Relaxed crystal structures

YbIn3 (Pm-3m), relaxed in r2SCAN:
{"group": "Pm-3m", "cell": {"a": 4.605}, "sites": [["Yb", "1a", 0, 0, 0], ["In", "3c", 0, 0.5, 0.5]]}

CdIn3 (Pm-3m), relaxed in r2SCAN:
{"group": "Pm-3m", "cell": {"a": 4.652}, "sites": [["Cd", "1a", 0, 0, 0], ["In", "3c", 0, 0.5, 0.5]]}

HgIn3 (Pm-3m), relaxed in r2SCAN:
{"group": "Pm-3m", "cell": {"a": 4.678}, "sites": [["Hg", "1a", 0, 0, 0], ["In", "3c", 0, 0.5, 0.5]]}

LiZrIn2 (Fm-3m), relaxed in r2SCAN:
{"group": "Fm-3m", "cell": {"a": 6.977}, "sites": [["Li", "4b", 0.5, 0.5, 0.5], ["Zr", "4a", 0, 0, 0], ["In", "8c", 0.25, 0.25, 0.25]]}

LiZrIn2 (P4/mmm), relaxed in r2SCAN:
{"group": "P4/mmm", "cell": {"a": 3.283, "c": 7.449}, "sites": [["Zr", "1a", 0, 0, 0], ["Li", "1b", 0, 0, 0.5], ["In", "2h", 0.5, 0.5, 0.2787]]}

LiTiIn2 (P4/mmm), relaxed in r2SCAN:
{"group": "P4/mmm", "cell": {"a": 3.189, "c": 7.31}, "sites": [["Ti", "1a", 0, 0, 0], ["Li", "1b", 0, 0, 0.5], ["In", "2h", 0.5, 0.5, 0.2636]]}

LiTiIn2 (Cmmm), relaxed in r2SCAN:
{"group": "Cmmm", "cell": {"a": 7.878, "b": 6.439, "c": 3.03}, "sites": [["Ti", "2a", 0, 0, 0], ["Li", "2b", 0.5, 0, 0], ["In", "4f", 0.25, 0.25, 0.5]]}

LiZrIn2 (Cmmm), relaxed in r2SCAN:
{"group": "Cmmm", "cell": {"a": 8.528, "b": 6.537, "c": 3.064}, "sites": [["Zr", "2a", 0, 0, 0], ["Li", "2b", 0.5, 0, 0], ["In", "4f", 0.25, 0.25, 0.5]]}

LiIn2Pb (P4/mmm), relaxed in r2SCAN:
{"group": "P4/mmm", "cell": {"a": 3.311, "c": 8.961}, "sites": [["Pb", "1a", 0, 0, 0], ["Li", "1b", 0, 0, 0.5], ["In", "2h", 0.5, 0.5, 0.2856]]}

HgIn2Ga (R-3m), relaxed in r2SCAN:
{"group": "R-3m", "cell": {"a": 3.668, "c": 24.883}, "sites": [["Hg", "3a", 0, 0, 0], ["Ga", "3b", 0, 0, 0.5], ["In", "6c", 0, 0, 0.2465]]}

HgIn3 (R-3m), relaxed in r2SCAN:
{"group": "R-3m", "cell": {"a": 7.541, "c": 6.465}, "sites": [["Hg", "3a", 0, 0, 0], ["In", "9e", 0.5, 0, 0]]}

TiCuIn2 (P4/mmm), relaxed in PBE:
{"group": "P4/mmm", "cell": {"a": 3.101, "c": 7.598}, "sites": [["Ti", "1a", 0, 0, 0], ["Cu", "1b", 0, 0, 0.5], ["In", "2h", 0.5, 0.5, 0.2668]]}

NaZrIn2 (P4/mmm), relaxed in PBE:
{"group": "P4/mmm", "cell": {"a": 3.269, "c": 9.069}, "sites": [["Zr", "1a", 0, 0, 0], ["Na", "1b", 0, 0, 0.5], ["In", "2h", 0.5, 0.5, 0.2336]]}

NaIn2Pb (P4/mmm), relaxed in PBE:
{"group": "P4/mmm", "cell": {"a": 4.761, "c": 4.892}, "sites": [["Na", "1a", 0, 0, 0], ["Pb", "1c", 0.5, 0.5, 0], ["In", "2e", 0, 0.5, 0.5]]}

NaIn2Sn (P4/mmm), relaxed in PBE:
{"group": "P4/mmm", "cell": {"a": 4.735, "c": 4.732}, "sites": [["Na", "1a", 0, 0, 0], ["Sn", "1c", 0.5, 0.5, 0], ["In", "2e", 0, 0.5, 0.5]]}

HgIn3 (R-3m), relaxed in r2SCAN:
{"group": "R-3m", "cell": {"a": 3.727, "c": 26.148}, "sites": [["Hg", "3a", 0, 0, 0], ["In", "3b", 0, 0, 0.5], ["In", "6c", 0, 0, 0.253]]}

ZnIn3 (R-3m), relaxed in r2SCAN:
{"group": "R-3m", "cell": {"a": 3.587, "c": 25.676}, "sites": [["Zn", "3a", 0, 0, 0], ["In", "3b", 0, 0, 0.5], ["In", "6c", 0, 0, 0.2581]]}

CdIn3 (R-3m), relaxed in r2SCAN:
{"group": "R-3m", "cell": {"a": 3.671, "c": 26.571}, "sites": [["Cd", "3a", 0, 0, 0], ["In", "3b", 0, 0, 0.5], ["In", "6c", 0, 0, 0.2519]]}
